Relaxed surfaces of Cd2GeMgTe4 (I-4)

Miller indices refer to the conventional cell with roughly a = 6.5 Å, c = 13.1 Å. A slab's termination, or an adsorbate's site, needn't be the most stable one. Unless it was free, the lattice is the bulk crystal's, which may come from another functional.

A (110) slab (6 Cd, 3 Ge, 3 Mg and 12 Te atoms), relaxed in r2SCAN with the first 8 atoms held:
24
Lattice="8.0624 0 0 -2.6791 7.6043 0 0 0 26.0947" pbc="T T F"
Te -0.055 2.841 11.848
Cd 0 0 11.875
Ge 2.692 3.802 11.875
Te 2.685 6.712 11.902
Mg 4.031 0 14.204
Te 4.053 2.806 14.246
Cd -1.34 3.802 14.204
Te -1.287 6.651 14.162
Ge -2.501 7.505 7.127
Te 2.863 6.765 7.208
Te -0.048 2.69 7.26
Cd 2.327 4.074 7.794
Te 4.115 2.816 9.538
Mg -1.311 3.763 9.498
Te -1.347 6.633 9.519
Cd 1.4 7.56 9.484
Ge 7.9 0.082 16.48
Te 2.534 6.629 16.542
Te -0.034 2.972 16.594
Cd 2.718 3.768 16.613
Cd 3.421 0.336 18.233
Mg 6.184 4.159 18.241
Te -1.717 6.829 18.915
Te 3.859 2.951 19.058

A (100) slab (8 Cd, 4 Ge, 4 Mg and 16 Te atoms), relaxed in r2SCAN with the first 12 atoms held:
32
Lattice="6.5881 0 0 0 13.1607 0 0 0 27.578" pbc="T T F"
Ge 3.294 0 12.142
Mg 0 3.29 12.142
Cd 3.294 6.58 12.142
Cd 0 9.871 12.142
Te 1.658 4.894 13.741
Te 4.989 1.687 13.8
Te 4.893 8.267 13.778
Te 1.636 11.474 13.837
Cd 0 0 15.436
Cd 3.294 3.29 15.436
Ge 0 6.58 15.436
Mg 3.294 9.871 15.436
Te 2.224 11.649 7.235
Te 5.061 8.208 7.574
Cd 6.56 10.53 8.027
Ge 0.268 6.596 8.634
Mg 3.324 9.972 9.023
Cd 3.239 3.331 10.222
Te 1.352 1.511 10.415
Te 1.597 8.172 10.504
Te 5.095 11.591 10.497
Te 5.183 5.155 10.551
Te 4.699 11.736 17.027
Te 1.697 1.591 17.074
Te 4.787 5.01 17.081
Te 1.942 8.092 17.163
Cd 0.055 9.912 17.356
Mg 6.558 3.392 18.555
Ge 3.026 0.016 18.944
Cd 3.322 3.95 19.551
Te 4.821 1.627 20.004
Te 1.07 5.069 20.343

A (102) slab (10 Cd, 5 Ge, 5 Mg and 20 Te atoms), relaxed in r2SCAN with the first 8 atoms held:
40
Lattice="6.5881 0 0 0 18.623 0 0 0 23.7922" pbc="T T F"
Te 1.658 18.62 11.846
Cd 3.294 2.32 11.909
Te 1.695 4.669 11.946
Mg 3.294 6.975 11.909
Te 1.636 9.24 11.914
Ge 3.294 11.631 11.909
Te 1.599 13.996 11.931
Cd 3.294 16.287 11.909
Te 1.505 9.446 7.127
Ge 3.467 16.32 7.088
Te 1.711 14.19 7.206
Te 1.601 18.378 7.221
Te 1.416 4.613 7.411
Mg 2.853 11.749 7.847
Cd 2.723 2.19 7.995
Cd 2.672 7.071 7.996
Cd 0.03 9.457 9.531
Cd 0.088 14.141 9.503
Te 4.813 16.292 9.533
Mg 0.049 18.418 9.527
Te 5.001 2.087 9.603
Te 4.918 7.17 9.64
Te 4.997 11.794 9.576
Ge 6.425 4.633 9.713
Ge 6.401 18.612 14.094
Te 4.978 2.526 14.235
Te 5.035 11.49 14.21
Te 4.912 16.057 14.234
Cd 0.065 4.871 14.307
Te 4.783 7.006 14.257
Cd 0.095 9.124 14.319
Mg 6.577 13.818 14.267
Mg 2.74 2.445 15.81
Cd 2.624 16.182 15.816
Cd 2.823 11.514 15.922
Te 1.423 0.049 16.359
Te 1.663 4.861 16.618
Te 1.698 9.047 16.629
Te 1.426 13.815 16.649
Ge 3.494 6.944 16.727

A (001) slab (4 Cd, 2 Ge, 2 Mg and 8 Te atoms), relaxed in r2SCAN with the first 6 atoms held:
16
Lattice="6.5881 0 0 0 6.5881 0 0 0 27.5407" pbc="T T F"
Te 4.893 1.658 12.084
Te 1.695 4.93 12.084
Ge 0 0 13.77
Cd 3.294 3.294 13.77
Te 1.658 1.695 15.457
Te 4.93 4.893 15.457
Cd 6.585 0.011 8.713
Te 1.881 1.844 8.83
Te 4.711 4.755 8.819
Cd 6.582 3.298 10.462
Mg 3.294 6.586 10.468
Cd 3.221 0.095 17.115
Mg 0.08 3.256 17.097
Te 4.944 1.671 18.692
Ge 4.313 4.244 18.714
Te 1.732 4.832 18.723
